Relaxed crystal structures

U2O2Se (P-3m1), relaxed in r2SCAN:
{"group": "P-3m1", "cell": {"a": 3.911, "c": 7.112}, "sites": [["U", "2d", "1/3", "2/3", 0.2868], ["O", "2d", "1/3", "2/3", 0.6302], ["Se", "1a", 0, 0, 0]]}

MnTh4O4Se5 (I4/mmm), relaxed in r2SCAN:
{"group": "I4/mmm", "cell": {"a": 3.998, "c": 34.765}, "sites": [["Mn", "2a", 0, 0, 0], ["Th", "4e", 0, 0, 0.1857], ["Th", "4e", 0, 0, 0.3917], ["O", "8g", 0, 0.5, 0.147], ["Se", "2b", 0, 0, 0.5], ["Se", "4e", 0, 0, 0.0738], ["Se", "4e", 0, 0, 0.2784]]}

MnTh4O4Se5 (C2/m), relaxed in r2SCAN:
{"group": "C2/m", "cell": {"a": 18.446, "b": 3.904, "c": 8.812, "beta": 105.53}, "sites": [["Mn", "2a", 0, 0, 0], ["Th", "4i", 0.1915, 0, 0.1174], ["Th", "4i", 0.4123, 0, 0.2605], ["O", "4i", 0.914, 0, 0.1165], ["O", "4i", 0.3052, 0, 0.0351], ["Se", "4i", 0.4234, 0, 0.8028], ["Se", "4i", 0.204, 0, 0.6595], ["Se", "2c", 0, 0, 0.5]]}

Cu3Ga2(SeO3)6 (P21/c), relaxed in r2SCAN:
{"group": "P2_1/c", "cell": {"a": 12.279, "b": 8.19, "c": 7.605, "beta": 95.84}, "sites": [["Cu", "2a", 0, 0, 0], ["Cu", "4e", 0.1206, 0.1243, 0.3681], ["Ga", "4e", 0.3254, 0.5064, 0.1342], ["Se", "4e", 0.1069, 0.6885, 0.1877], ["Se", "4e", 0.2866, 0.0972, 0.0517], ["Se", "4e", 0.4561, 0.698, 0.862], ["O", "4e", -0.0009, 0.7335, 0.5427], ["O", "4e", 0.017, 0.5362, 0.2451], ["O", "4e", 0.1781, 0.0323, 0.154], ["O", "4e", 0.177, 0.594, 0.0364], ["O", "4e", 0.2465, 0.0171, 0.8496], ["O", "4e", 0.2498, 0.1985, 0.5126], ["O", "4e", 0.3673, 0.7331, 0.1913], ["O", "4e", 0.3869, 0.526, 0.9116], ["O", "4e", 0.4463, 0.1107, 0.756]]}

Ce7Ti4O6Se12 (Cm), relaxed in r2SCAN:
{"group": "Cm", "cell": {"a": 28.418, "b": 3.875, "c": 11.249, "beta": 90.32}, "sites": [["Ce", "2a", 0, 0, 0], ["Ce", "2a", 0.1104, 0, 0.4669], ["Ce", "2a", 0.2484, 0, 0.3098], ["Ce", "2a", 0.3748, 0, 0.7768], ["Ce", "2a", 0.4901, 0, 0.4982], ["Ce", "2a", 0.6218, 0, 0.958], ["Ce", "2a", 0.8506, 0, 0.1502], ["Ti", "2a", 0.052, 0, 0.7314], ["Ti", "2a", 0.2591, 0, 0.997], ["Ti", "2a", 0.555, 0, 0.2314], ["Ti", "2a", 0.8395, 0, 0.4596], ["O", "2a", 0.0305, 0, 0.5663], ["O", "2a", 0.073, 0, 0.8949], ["O", "2a", 0.3024, 0, 0.1324], ["O", "2a", 0.5381, 0, 0.0664], ["O", "2a", 0.5681, 0, 0.3978], ["O", "2a", 0.7999, 0, 0.3296], ["Se", "2a", 0.116, 0, 0.1908], ["Se", "2a", 0.1921, 0, 0.8605], ["Se", "2a", 0.2996, 0, 0.571], ["Se", "2a", 0.3897, 0, 0.3504], ["Se", "2a", 0.4152, 0, 0.0212], ["Se", "2a", 0.4897, 0, 0.7804], ["Se", "2a", 0.6106, 0, 0.6844], ["Se", "2a", 0.6891, 0, 0.4384], ["Se", "2a", 0.715, 0, 0.1118], ["Se", "2a", 0.8073, 0, 0.8896], ["Se", "2a", 0.9116, 0, 0.6046], ["Se", "2a", 0.9914, 0, 0.2714]]}

La2Cu(SeO3)4 (P21/c), relaxed in r2SCAN:
{"group": "P2_1/c", "cell": {"a": 10.627, "b": 7.147, "c": 8.433, "beta": 110.67}, "sites": [["La", "4e", 0.4158, 0.1684, 0.2631], ["Cu", "2a", 0, 0, 0], ["Se", "4e", 0.1275, 0.171, 0.3711], ["Se", "4e", 0.311, 0.6805, 0.368], ["O", "4e", 0.056, 0.1129, 0.8303], ["O", "4e", 0.1433, 0.1281, 0.1768], ["O", "4e", 0.2934, 0.2168, 0.4696], ["O", "4e", 0.3471, 0.6152, 0.571], ["O", "4e", 0.3805, 0.5137, 0.2797], ["O", "4e", 0.4384, 0.6555, 0.9069]]}

Sr3Cu2Fe2O5Se2 (I4/mmm), relaxed in r2SCAN:
{"group": "I4/mmm", "cell": {"a": 3.943, "c": 27.14}, "sites": [["Sr", "2a", 0, 0, 0], ["Sr", "4e", 0, 0, 0.1367], ["Cu", "4d", 0, 0.5, 0.25], ["Fe", "4e", 0, 0, 0.4311], ["O", "2b", 0, 0, 0.5], ["O", "8g", 0, 0.5, 0.0783], ["Se", "4e", 0, 0, 0.3064]]}
